Relaxed structures from a DFT study of interstitial H in amorphous InGaZnO4 of low density (4.75 g/cm³)

They can include metastable forms and reference structures, such as a clean host or a free molecule. Learned potentials proposed many of the starting structures, and made any amorphous part.

A periodic cell (24 Ga, 1 H, 24 In, 96 O and 24 Zn atoms, charge +1), relaxed in r2SCAN:
169
Lattice="13.8357 0 0 0 13.8357 0 0 0 13.8357" pbc="T T T"
O 8.607 8.6 0.144
O 7.08 5.509 0.152
In 2.804 7.331 0.337
O 13.3 10.244 0.264
O 5.314 11.394 0.254
O 11.759 7.914 0.594
Zn 1.393 10.546 0.573
O 10.236 11.308 0.639
O 3.034 9.474 0.672
O 0.807 7.47 0.76
Zn 8.678 4.654 0.898
Ga 8.668 10.317 0.954
Zn 6.009 6.634 1.129
O 9.804 6.132 1.301
In 11.54 9.857 1.328
O 8.639 2.865 1.547
Zn 8.024 13.39 1.615
O 4.199 6.664 1.728
O 13.293 5.367 1.8
Zn 11.617 6.277 1.975
Zn 8.775 7.631 2.026
O 7.613 11.418 1.966
Ga 5.787 11.752 1.987
O 6.06 13.569 2.148
H 4.686 3.812 2.211
O 9.654 9.342 2.461
Zn 0.653 6.676 2.593
O 7.049 7.186 2.63
O 1.277 10.844 2.555
O 4.354 4.055 3.081
O 8.731 0.424 3.209
Ga 8.392 2.276 3.213
O 12.11 10.46 3.25
O 4.633 11.203 3.261
Ga 3.874 5.879 3.358
Ga 13.826 9.986 3.544
Ga 2.84 10.953 3.509
O 6.572 2.3 3.555
Ga 5.968 0.551 3.749
O 11.227 6.812 3.819
O 0.197 8.165 3.768
O 2.159 6.186 3.957
In 10.34 10.091 4.324
O 4.409 1.226 4.416
Ga 6.62 7.035 4.394
O 3.122 9.33 4.369
Ga 5.054 3.006 4.549
O 9.172 3.074 4.726
O 5.014 6.2 4.767
O 2.398 12.24 4.816
Ga 8.632 13.304 4.779
Zn 9.714 6.936 4.875
Zn 12.681 7.162 4.914
Zn 4.854 9.888 4.943
O 8.864 11.494 4.914
O 6.364 8.713 5.006
O 8.074 6.012 5.054
O 6.851 13.611 5.244
Zn 3.28 0.025 5.365
In 1.726 8.259 5.411
O 0.358 10.184 5.407
O 9.274 8.743 5.549
O 1.72 1.25 5.598
O 12.505 2.214 5.632
Ga 8.072 4.259 5.641
O 13.359 13.089 5.646
O 10.023 0.196 5.747
O 3.632 3.699 5.665
Zn 1.869 5.342 5.693
Zn 10.501 2.1 5.787
O 6.306 3.796 5.795
In 7.605 10.071 5.891
Ga 0.963 11.886 5.871
Ga 13.816 1.009 6.04
O 0.364 6.726 6.126
O 11.259 10.705 6.192
O 5.804 11.044 6.218
In 11.405 12.692 6.365
Zn 13.03 3.832 6.514
O 11.713 8.02 6.511
Ga 2.442 2.618 6.565
In 4.972 5.131 6.745
Ga 5.976 12.784 6.717
Zn 12.788 9.697 6.757
O 1.092 3.923 6.869
O 11.703 5.095 6.94
O 4.375 13.585 7.002
O 2.57 8.881 7.234
O 3.025 5.842 7.276
O 8.674 4.274 7.41
In 10.018 8.773 7.622
O 5.624 6.915 7.732
O 1.147 11.75 7.667
O 10.583 2.472 7.768
In 12.807 6.794 7.821
O 13.81 1.126 7.949
O 7.999 9.673 7.958
Ga 10.47 4.289 8.076
Zn 11.965 1.412 8.238
O 2.996 1.943 8.155
O 7.146 12.796 8.167
O 8.967 7.113 8.318
In 3.725 7.604 8.323
O 11.722 13.298 8.341
O 13.524 9.009 8.413
Zn 1.457 9.947 8.425
O 5.332 3.88 8.52
In 7.35 3.599 8.835
In 1.746 5.046 8.802
In 7.066 7.88 8.851
In 0.233 13.136 8.931
In 3.612 13.752 8.906
O 10.839 10.106 9.088
O 13.639 5.435 9.161
Zn 7.922 11.148 9.157
Ga 4.003 2.913 9.344
O 3.854 11.627 9.32
O 11.624 7.443 9.53
Ga 7.724 13.739 9.626
O 7.471 1.722 9.743
O 10.72 4.788 9.804
O 2.476 6.787 9.82
Ga 12.296 9.17 9.848
O 4.987 8.532 9.884
In 11.093 12.038 9.878
Ga 4.921 10.403 10.095
O 13.224 11.706 10.137
O 9.051 12.539 10.124
O 1.939 13.421 10.089
O 4.587 1.409 10.235
O 2.815 3.981 10.223
In 9.355 6.398 10.248
O 7.738 4.972 10.286
O 1.817 9.649 10.316
O 6.66 10.696 10.538
In 12.434 5.942 10.818
O 7.757 7.792 10.834
Ga 1.726 7.952 11.031
In 2.359 11.578 11.023
Ga 6.151 1.51 11.178
O 6.621 13.567 11.197
Ga 4.959 7.582 11.58
O 12.431 9.467 11.622
Zn 3.236 5.125 11.708
O 5.086 5.771 11.666
O 0.219 7.154 11.815
O 4.258 10.886 11.823
O 11.378 12.532 11.907
O 10.507 6.393 11.98
In 6.939 4.679 12.152
O 3.209 7.952 12.192
Zn 7.627 9.011 12.302
In 13.117 11.357 12.258
In 6.312 11.884 12.306
O 6.536 2.622 12.514
Zn 10.719 4.435 12.544
O 12.609 4.644 12.465
O 1.29 11.655 12.767
In 9.598 12.472 12.843
O 9.041 3.779 12.863
O 5.704 8.621 12.945
O 8.079 10.972 12.91
Zn 13.222 8.392 13.181
O 2.273 5.377 13.309
Ga 4.395 9.906 13.421
Zn 10.103 7.381 13.527
Zn 8.295 2.09 13.574
O 8.5 0.158 13.69
In 0.229 5.528 13.677

A periodic cell (24 Ga, 1 H, 24 In, 96 O and 24 Zn atoms, charge +1), relaxed in HSE06:
169
Lattice="13.8357 0 0 0 13.8357 0 0 0 13.8357" pbc="T T T"
O 8.617 8.61 0.131
O 7.071 5.464 0.162
O 13.293 10.254 0.245
O 5.323 11.404 0.228
In 2.797 7.322 0.326
O 11.765 7.927 0.597
O 3.017 9.469 0.612
Zn 1.387 10.582 0.564
O 10.241 11.304 0.667
O 0.817 7.433 0.765
Zn 8.698 4.644 0.894
Ga 8.672 10.313 0.954
Zn 5.994 6.538 1.18
O 9.806 6.137 1.296
In 11.547 9.855 1.323
O 8.659 2.863 1.567
Zn 8.026 13.385 1.635
O 4.174 6.64 1.725
O 13.287 5.356 1.803
O 7.599 11.41 1.944
Zn 11.606 6.258 2.002
Zn 8.757 7.635 2.002
Ga 5.778 11.757 1.966
H 4.584 3.754 2.207
O 6.058 13.565 2.157
O 9.648 9.342 2.462
Zn 0.659 6.662 2.602
O 7.052 7.149 2.639
O 1.272 10.842 2.553
O 4.345 4.046 3.089
O 8.723 0.426 3.229
Ga 8.396 2.279 3.226
O 12.104 10.433 3.24
O 4.614 11.177 3.214
Ga 3.858 5.864 3.364
Ga 13.823 9.984 3.541
Ga 2.826 10.966 3.515
O 6.578 2.301 3.562
Ga 5.976 0.558 3.75
O 0.2 8.167 3.776
O 11.23 6.765 3.852
O 2.151 6.165 3.96
In 10.325 10.112 4.311
O 4.415 1.227 4.409
Ga 6.622 7.015 4.399
O 3.104 9.352 4.384
Ga 5.057 3.004 4.556
O 9.169 3.077 4.738
O 5.014 6.185 4.76
O 2.38 12.258 4.804
Ga 8.626 13.304 4.795
Zn 9.722 6.94 4.911
Zn 12.68 7.185 4.928
Zn 4.872 9.882 4.891
O 8.844 11.491 4.905
O 6.377 8.703 4.989
O 8.077 6.01 5.076
O 6.846 13.617 5.247
Zn 3.264 0.047 5.36
In 1.708 8.3 5.429
O 0.35 10.197 5.4
O 1.714 1.272 5.617
O 12.517 2.227 5.613
O 9.289 8.762 5.555
O 13.358 13.106 5.642
O 10.027 0.189 5.748
O 3.649 3.689 5.685
Ga 8.075 4.258 5.659
Zn 1.864 5.367 5.716
Zn 10.515 2.098 5.78
O 6.308 3.806 5.794
In 7.602 10.061 5.882
Ga 0.953 11.897 5.865
Ga 13.812 1.022 6.044
O 0.375 6.761 6.144
O 11.269 10.734 6.15
O 5.815 11.048 6.177
In 11.417 12.705 6.36
Zn 13.03 3.836 6.513
O 11.71 8.028 6.534
Ga 2.44 2.636 6.582
Ga 5.957 12.78 6.703
In 4.977 5.121 6.752
Zn 12.771 9.715 6.765
O 1.095 3.938 6.885
O 11.717 5.106 6.966
O 4.353 13.569 7
O 2.578 8.885 7.238
O 3.043 5.83 7.29
O 8.677 4.263 7.43
In 10.01 8.771 7.626
O 5.63 6.91 7.741
O 1.121 11.751 7.658
O 10.616 2.489 7.758
In 12.817 6.804 7.829
O 7.986 9.661 7.944
O 13.787 1.112 7.95
Ga 10.481 4.294 8.087
O 3.008 1.949 8.16
O 7.1 12.804 8.165
Zn 11.938 1.379 8.283
O 8.978 7.12 8.337
In 3.734 7.605 8.305
O 11.699 13.283 8.335
O 13.525 9.027 8.411
Zn 1.465 9.952 8.435
O 5.351 3.872 8.525
In 1.756 5.067 8.819
In 7.074 7.875 8.845
In 7.358 3.601 8.855
In 0.246 13.142 8.929
In 3.623 13.756 8.906
O 10.851 10.104 9.064
Zn 7.89 11.155 9.127
O 13.655 5.451 9.166
Ga 4.013 2.915 9.346
O 3.855 11.639 9.33
O 11.652 7.439 9.537
Ga 7.723 13.739 9.607
O 7.47 1.719 9.735
O 10.721 4.788 9.816
O 2.448 6.837 9.769
Ga 12.297 9.169 9.839
O 4.975 8.533 9.878
In 11.082 12.031 9.872
O 9.053 12.538 10.039
Ga 4.905 10.401 10.102
O 13.206 11.759 10.142
O 1.949 13.423 10.075
O 4.597 1.407 10.233
O 2.841 4.004 10.219
O 7.749 4.953 10.315
In 9.351 6.388 10.257
O 1.808 9.678 10.339
O 6.644 10.702 10.527
In 12.455 5.952 10.819
O 7.767 7.795 10.814
Ga 1.724 7.965 11.018
In 2.362 11.601 11.033
Ga 6.161 1.496 11.176
O 6.65 13.565 11.202
Ga 4.948 7.574 11.567
O 12.435 9.492 11.602
O 5.097 5.765 11.684
Zn 3.261 5.079 11.761
O 0.223 7.174 11.811
O 4.247 10.901 11.818
O 11.354 12.514 11.902
O 10.514 6.39 11.97
In 6.938 4.656 12.166
O 3.198 7.89 12.178
In 13.114 11.369 12.244
Zn 7.624 9.004 12.296
In 6.332 11.875 12.287
O 6.54 2.61 12.508
Zn 10.732 4.422 12.493
O 12.633 4.652 12.45
O 1.272 11.698 12.758
O 9.061 3.766 12.868
O 5.693 8.649 12.894
O 8.101 10.992 12.899
In 9.621 12.477 12.896
Zn 13.217 8.4 13.17
O 2.264 5.344 13.336
Ga 4.399 9.919 13.407
Zn 10.123 7.373 13.53
Zn 8.32 2.088 13.591
O 8.538 0.16 13.72
In 0.23 5.503 13.697

A periodic cell (24 Ga, 24 In, 96 O and 24 Zn atoms), relaxed in r2SCAN:
168
Lattice="13.8357 0 0 0 13.8357 0 0 0 13.8357" pbc="T T T"
O 8.588 8.585 0.151
O 5.305 11.469 0.215
O 6.984 5.244 0.275
O 13.277 10.252 0.267
In 2.884 7.357 0.399
O 11.777 7.896 0.591
Zn 1.375 10.543 0.565
O 3.046 9.543 0.675
O 10.229 11.283 0.695
O 0.859 7.51 0.772
Zn 8.71 4.607 0.914
Ga 8.656 10.288 0.995
O 9.789 6.128 1.28
In 11.523 9.81 1.342
O 8.784 2.807 1.55
Zn 8.034 13.407 1.645
Zn 5.787 5.58 1.653
O 13.302 5.404 1.793
O 4.166 6.725 1.851
Zn 8.55 7.552 1.947
Zn 11.595 6.27 1.979
O 7.594 11.426 1.953
Ga 5.774 11.798 1.953
O 6.08 13.603 2.157
O 9.59 9.264 2.469
O 1.241 10.863 2.548
Zn 0.652 6.717 2.594
O 7.053 6.712 2.695
O 4.755 4.388 3.009
O 8.797 0.409 3.229
Ga 8.47 2.269 3.222
O 12.082 10.446 3.246
O 4.604 11.239 3.208
Ga 3.849 5.926 3.49
Ga 2.814 10.988 3.488
O 6.668 2.307 3.566
Ga 13.808 10.002 3.556
Ga 5.965 0.615 3.746
O 11.227 6.772 3.834
O 0.164 8.182 3.782
O 2.117 6.258 4.046
O 4.409 1.355 4.344
In 10.311 10.076 4.31
Ga 5.097 3.172 4.359
Ga 6.605 7 4.426
O 3.102 9.379 4.36
O 9.205 3.104 4.747
O 6.487 8.797 4.679
Zn 9.691 6.927 4.842
Zn 4.9 9.856 4.78
O 2.381 12.304 4.766
Ga 8.617 13.3 4.795
O 4.921 6.427 4.95
Zn 12.669 7.155 4.934
O 8.856 11.492 4.917
O 8.064 6.068 5.231
O 6.821 13.591 5.213
Zn 3.284 0.108 5.258
In 1.744 8.237 5.384
O 0.364 10.208 5.404
O 1.72 1.306 5.548
O 3.606 3.784 5.571
O 9.286 8.737 5.565
O 13.376 13.114 5.645
O 12.497 2.215 5.657
Ga 8.076 4.272 5.663
O 9.992 0.199 5.795
Zn 10.489 2.104 5.83
O 6.3 3.849 5.752
Zn 1.861 5.349 5.754
In 7.599 10.043 5.862
Ga 0.983 11.906 5.856
Ga 0.002 1.033 6.042
O 0.349 6.73 6.15
O 11.277 10.722 6.154
O 5.781 10.986 6.164
In 11.416 12.704 6.343
Ga 2.488 2.66 6.506
Zn 13.037 3.836 6.534
O 11.72 8.026 6.527
In 4.97 5.145 6.74
Zn 12.788 9.706 6.75
Ga 5.923 12.734 6.652
O 1.093 3.909 6.899
O 4.326 13.555 6.913
O 11.711 5.092 6.974
O 2.554 8.825 7.236
O 3.021 5.808 7.349
O 8.686 4.244 7.434
In 10.011 8.742 7.628
O 1.166 11.748 7.652
O 10.6 2.464 7.809
In 12.822 6.799 7.837
O 5.63 6.92 7.765
O 0.009 1.133 7.949
O 7.981 9.644 7.931
O 3.038 1.954 8.089
Ga 10.477 4.285 8.105
O 7.066 12.782 8.119
Zn 12.001 1.415 8.234
O 11.765 13.293 8.326
O 8.966 7.099 8.356
In 3.721 7.583 8.356
O 13.529 9.027 8.411
Zn 1.474 9.937 8.408
O 5.336 3.885 8.513
In 3.603 13.737 8.835
In 7.348 3.616 8.856
In 1.748 5.013 8.851
In 7.062 7.88 8.881
In 0.226 13.122 8.907
O 10.843 10.098 9.069
Zn 7.895 11.15 9.085
O 13.65 5.441 9.191
Ga 4.017 2.894 9.324
O 3.832 11.617 9.258
O 11.642 7.445 9.536
Ga 7.713 13.733 9.546
O 7.469 1.712 9.69
O 10.724 4.787 9.83
Ga 12.303 9.177 9.842
O 2.513 6.746 9.904
O 4.972 8.554 9.879
In 11.083 12.034 9.852
O 9.054 12.537 9.965
Ga 4.907 10.425 10.076
O 13.215 11.705 10.134
O 1.938 13.433 10.052
O 4.603 1.372 10.187
O 2.84 3.941 10.245
O 7.726 4.963 10.333
In 9.345 6.38 10.282
O 1.83 9.64 10.309
O 6.654 10.716 10.49
In 12.437 5.959 10.839
O 7.771 7.794 10.853
In 2.339 11.593 10.993
Ga 6.167 1.481 11.138
Ga 1.756 7.96 11.073
O 6.674 13.554 11.16
Ga 4.978 7.63 11.6
O 12.418 9.464 11.619
Zn 3.255 5.18 11.675
O 5.11 5.819 11.667
O 0.229 7.175 11.832
O 4.238 10.967 11.786
O 11.348 12.515 11.894
O 10.52 6.401 11.994
In 6.91 4.66 12.194
O 3.232 8.008 12.237
Zn 7.64 9.037 12.297
In 13.099 11.351 12.252
In 6.338 11.878 12.272
O 6.569 2.577 12.477
O 12.637 4.667 12.486
Zn 10.75 4.439 12.572
O 1.269 11.656 12.745
O 5.721 8.8 12.82
O 9.074 3.773 12.856
O 8.105 10.974 12.901
In 9.618 12.461 12.913
Zn 13.239 8.406 13.189
O 2.304 5.429 13.287
Ga 4.374 9.975 13.386
Zn 10.104 7.379 13.546
Zn 8.32 2.09 13.569
O 8.517 0.156 13.713
In 0.273 5.574 13.68

A periodic cell (24 Ga, 24 In, 96 O and 24 Zn atoms), relaxed in HSE06:
168
Lattice="13.8357 0 0 0 13.8357 0 0 0 13.8357" pbc="T T T"
O 8.591 8.589 0.145
O 13.272 10.262 0.248
O 5.316 11.468 0.197
O 6.983 5.228 0.275
In 2.868 7.345 0.39
O 11.776 7.91 0.593
O 3.022 9.533 0.618
Zn 1.371 10.586 0.559
O 10.229 11.273 0.708
O 0.858 7.471 0.771
Zn 8.716 4.599 0.904
Ga 8.659 10.279 1.002
O 9.788 6.128 1.279
In 11.532 9.814 1.335
O 8.799 2.809 1.567
Zn 5.781 5.582 1.651
Zn 8.038 13.4 1.659
O 13.295 5.391 1.797
O 4.141 6.712 1.84
Zn 8.537 7.545 1.928
O 7.583 11.418 1.935
Ga 5.769 11.801 1.938
Zn 11.583 6.252 2.006
O 6.08 13.597 2.165
O 9.586 9.268 2.472
Zn 0.656 6.703 2.6
O 1.242 10.863 2.55
O 7.036 6.728 2.694
O 4.742 4.383 3.009
O 8.791 0.412 3.241
Ga 8.472 2.272 3.231
O 12.08 10.42 3.235
O 4.59 11.217 3.171
Ga 3.847 5.922 3.489
Ga 2.807 10.999 3.499
O 6.67 2.312 3.566
Ga 13.809 9.999 3.554
Ga 5.973 0.625 3.745
O 0.17 8.183 3.786
O 11.232 6.731 3.865
O 2.123 6.26 4.057
O 4.415 1.356 4.337
In 10.301 10.096 4.298
Ga 5.092 3.174 4.359
Ga 6.607 6.99 4.428
O 3.094 9.399 4.378
O 6.487 8.781 4.711
O 9.199 3.103 4.757
Zn 4.911 9.861 4.759
O 2.371 12.318 4.763
Ga 8.617 13.303 4.804
O 4.927 6.41 4.946
Zn 9.702 6.937 4.876
Zn 12.672 7.172 4.945
O 8.843 11.492 4.909
O 8.071 6.058 5.22
O 6.824 13.605 5.216
Zn 3.276 0.128 5.262
In 1.741 8.252 5.386
O 0.36 10.218 5.395
O 1.716 1.321 5.57
O 12.511 2.227 5.634
O 3.614 3.778 5.584
O 9.302 8.757 5.57
O 13.376 13.126 5.642
O 6.299 3.857 5.747
Ga 8.075 4.27 5.675
O 10.004 0.191 5.787
Zn 10.507 2.102 5.816
Zn 1.869 5.361 5.769
In 7.601 10.042 5.858
Ga 0.975 11.913 5.852
Ga 13.832 1.043 6.045
O 11.288 10.744 6.116
O 5.8 11.005 6.136
O 0.36 6.755 6.163
In 11.427 12.711 6.338
Ga 2.483 2.675 6.522
Zn 13.037 3.839 6.529
O 11.716 8.029 6.549
Ga 5.919 12.745 6.647
In 4.976 5.138 6.742
Zn 12.778 9.716 6.75
O 1.095 3.922 6.91
O 4.318 13.55 6.919
O 11.722 5.101 6.994
O 2.561 8.826 7.23
O 3.041 5.794 7.359
O 8.683 4.238 7.45
In 10.007 8.742 7.632
O 1.143 11.748 7.645
O 10.627 2.481 7.793
In 12.831 6.804 7.841
O 5.635 6.914 7.778
O 13.816 1.117 7.95
O 7.972 9.638 7.921
O 3.048 1.96 8.095
Ga 10.483 4.289 8.109
O 7.043 12.797 8.123
Zn 11.968 1.379 8.276
In 3.729 7.584 8.334
O 11.739 13.275 8.319
O 8.974 7.11 8.373
O 13.528 9.043 8.409
Zn 1.481 9.935 8.413
O 5.356 3.875 8.513
In 3.614 13.742 8.84
In 7.355 3.616 8.875
In 1.757 5.038 8.866
In 7.069 7.878 8.874
In 0.239 13.127 8.906
O 10.853 10.097 9.052
Zn 7.866 11.157 9.067
O 13.661 5.452 9.192
Ga 4.026 2.9 9.323
O 3.837 11.631 9.277
O 11.667 7.441 9.54
Ga 7.715 13.735 9.543
O 7.469 1.711 9.692
O 10.721 4.789 9.836
O 2.479 6.801 9.842
Ga 12.303 9.174 9.833
O 4.958 8.549 9.881
In 11.075 12.027 9.85
O 9.056 12.536 9.914
O 1.949 13.432 10.039
Ga 4.888 10.415 10.087
O 13.198 11.761 10.141
O 4.609 1.376 10.187
O 2.86 3.963 10.24
In 9.338 6.371 10.288
O 1.823 9.669 10.328
O 7.735 4.943 10.361
O 6.635 10.72 10.482
In 12.455 5.966 10.836
O 7.775 7.797 10.834
In 2.343 11.612 11.006
Ga 6.17 1.471 11.14
Ga 1.749 7.969 11.056
O 6.689 13.551 11.167
Ga 4.955 7.609 11.589
O 12.431 9.488 11.599
Zn 3.274 5.111 11.744
O 5.11 5.799 11.682
O 0.229 7.188 11.825
O 4.228 10.966 11.789
O 11.325 12.495 11.893
O 10.522 6.397 11.983
In 6.904 4.637 12.208
O 3.214 7.939 12.225
In 13.097 11.364 12.239
Zn 7.627 9.018 12.302
In 6.349 11.868 12.258
O 6.565 2.568 12.476
Zn 10.758 4.423 12.519
O 12.653 4.67 12.468
O 1.253 11.701 12.738
O 5.7 8.786 12.801
O 9.09 3.753 12.86
O 8.113 10.982 12.89
In 9.627 12.453 12.943
Zn 13.233 8.409 13.18
O 2.286 5.386 13.32
Ga 4.38 9.977 13.383
Zn 8.348 2.081 13.584
Zn 10.118 7.365 13.551
O 8.553 0.15 13.733
In 0.266 5.545 13.698

A periodic cell (24 Ga, 1 H, 24 In, 96 O and 24 Zn atoms, charge +1), relaxed in r2SCAN:
169
Lattice="13.8357 0 0 0 13.8357 0 0 0 13.8357" pbc="T T T"
O 6.925 5.211 0.229
O 8.536 8.593 0.186
O 5.31 11.508 0.188
O 13.272 10.268 0.256
In 2.91 7.422 0.416
O 11.738 7.935 0.626
Zn 1.369 10.549 0.571
O 3.068 9.589 0.7
O 10.226 11.335 0.704
O 0.888 7.566 0.808
Ga 8.643 10.366 0.945
O 10.051 5.775 0.959
In 11.531 9.87 1.338
Zn 8.435 4.851 1.367
O 8.666 2.962 1.566
Zn 5.676 5.495 1.586
Zn 7.991 13.415 1.649
O 13.373 5.428 1.834
O 4.219 6.772 1.872
O 7.565 11.444 1.944
Ga 5.742 11.82 1.935
Zn 11.655 6.28 1.981
Zn 8.419 7.801 2.021
O 6.042 13.62 2.164
O 9.559 9.312 2.465
O 7.316 6.429 2.635
Zn 0.694 6.749 2.623
O 1.229 10.839 2.561
O 4.735 4.398 3
O 8.783 0.428 3.211
Ga 8.441 2.272 3.218
O 4.589 11.193 3.166
O 12.072 10.448 3.256
Ga 3.863 5.958 3.51
Ga 2.804 10.963 3.503
O 6.643 2.309 3.575
Ga 13.797 9.994 3.575
Ga 5.938 0.615 3.764
O 11.219 6.776 3.807
O 0.148 8.178 3.817
O 2.148 6.292 4.08
In 10.32 10.078 4.329
O 4.389 1.366 4.362
Ga 5.076 3.177 4.367
Ga 6.7 6.902 4.356
O 6.599 8.736 4.416
O 3.107 9.342 4.354
Zn 4.957 9.746 4.613
O 9.198 3.093 4.737
O 2.371 12.285 4.768
Ga 8.608 13.286 4.772
O 5.01 6.425 4.915
Zn 9.746 6.9 4.909
Zn 12.662 7.126 4.943
O 8.842 11.474 4.89
O 6.808 13.553 5.193
Zn 3.264 0.097 5.256
O 8.107 6.04 5.258
In 1.725 8.247 5.413
O 0.346 10.199 5.425
O 1.718 1.308 5.551
O 12.497 2.214 5.629
O 3.604 3.811 5.569
O 9.287 8.717 5.556
O 13.373 13.111 5.637
Ga 8.074 4.238 5.68
O 9.991 0.178 5.763
Zn 10.5 2.081 5.801
O 6.288 3.859 5.753
Zn 1.849 5.358 5.767
In 7.585 9.98 5.782
Ga 0.973 11.899 5.865
Ga 13.832 1.031 6.032
O 5.772 10.902 6.057
O 0.329 6.715 6.174
O 11.262 10.708 6.176
In 11.418 12.697 6.341
Ga 2.491 2.665 6.496
Zn 13.032 3.827 6.518
O 11.684 7.988 6.538
Ga 5.898 12.649 6.606
In 4.972 5.163 6.754
Zn 12.765 9.676 6.769
O 1.09 3.906 6.902
O 4.319 13.499 6.882
O 11.701 5.081 6.961
O 2.507 8.816 7.268
O 8.674 4.242 7.447
O 3.014 5.811 7.364
In 9.981 8.733 7.637
O 1.135 11.74 7.66
O 10.588 2.448 7.779
O 5.6 6.943 7.767
O 13.834 1.144 7.938
In 12.793 6.775 7.872
O 7.944 9.629 7.882
O 3.088 1.957 8.064
Ga 10.475 4.265 8.092
O 7.008 12.734 8.101
Zn 11.986 1.403 8.232
O 11.763 13.284 8.319
O 8.927 7.099 8.39
In 3.685 7.585 8.383
O 13.48 8.991 8.439
Zn 1.412 9.935 8.419
O 5.347 3.927 8.55
In 1.707 5.006 8.842
In 3.632 13.747 8.815
In 7.35 3.603 8.865
In 7.032 7.904 8.886
In 0.231 13.143 8.909
Zn 7.899 11.13 9.048
O 10.807 10.065 9.092
O 13.612 5.41 9.233
O 3.853 11.639 9.237
Ga 4.019 2.909 9.327
Ga 7.703 13.711 9.493
O 11.607 7.39 9.58
O 7.496 1.693 9.669
O 10.678 4.761 9.817
In 11.084 12.015 9.841
O 4.953 8.584 9.867
Ga 12.248 9.12 9.875
O 9.053 12.525 9.891
O 2.487 6.733 9.95
O 1.961 13.449 10.029
Ga 4.923 10.456 10.056
O 13.219 11.73 10.136
O 4.633 1.394 10.185
O 2.816 3.942 10.228
In 9.32 6.359 10.305
O 1.821 9.656 10.301
O 7.804 4.819 10.451
O 6.681 10.687 10.491
In 12.356 5.857 10.891
O 7.688 7.735 10.881
In 2.344 11.61 10.975
Ga 6.206 1.482 11.125
Ga 1.719 7.991 11.089
O 6.702 13.554 11.142
Zn 3.145 5.262 11.604
O 5.022 5.883 11.607
Ga 4.944 7.703 11.589
O 12.37 9.484 11.634
H 9.444 3.401 11.723
O 4.251 10.995 11.763
O 0.21 7.199 11.85
O 11.335 12.517 11.88
O 10.464 6.423 12.025
In 6.673 4.713 12.146
O 3.213 8.082 12.241
In 13.105 11.364 12.237
Zn 7.612 9.054 12.268
In 6.351 11.888 12.254
O 6.621 2.613 12.45
O 12.635 4.76 12.641
O 9.476 3.412 12.688
O 1.28 11.64 12.733
O 5.71 8.824 12.836
O 8.131 10.986 12.893
In 9.628 12.533 12.922
Zn 10.777 4.747 13.216
Zn 13.202 8.416 13.184
O 2.364 5.495 13.308
Ga 4.36 10.022 13.372
Zn 8.292 2.14 13.636
Zn 10.071 7.449 13.566
O 8.488 0.188 13.735
In 0.336 5.629 13.715
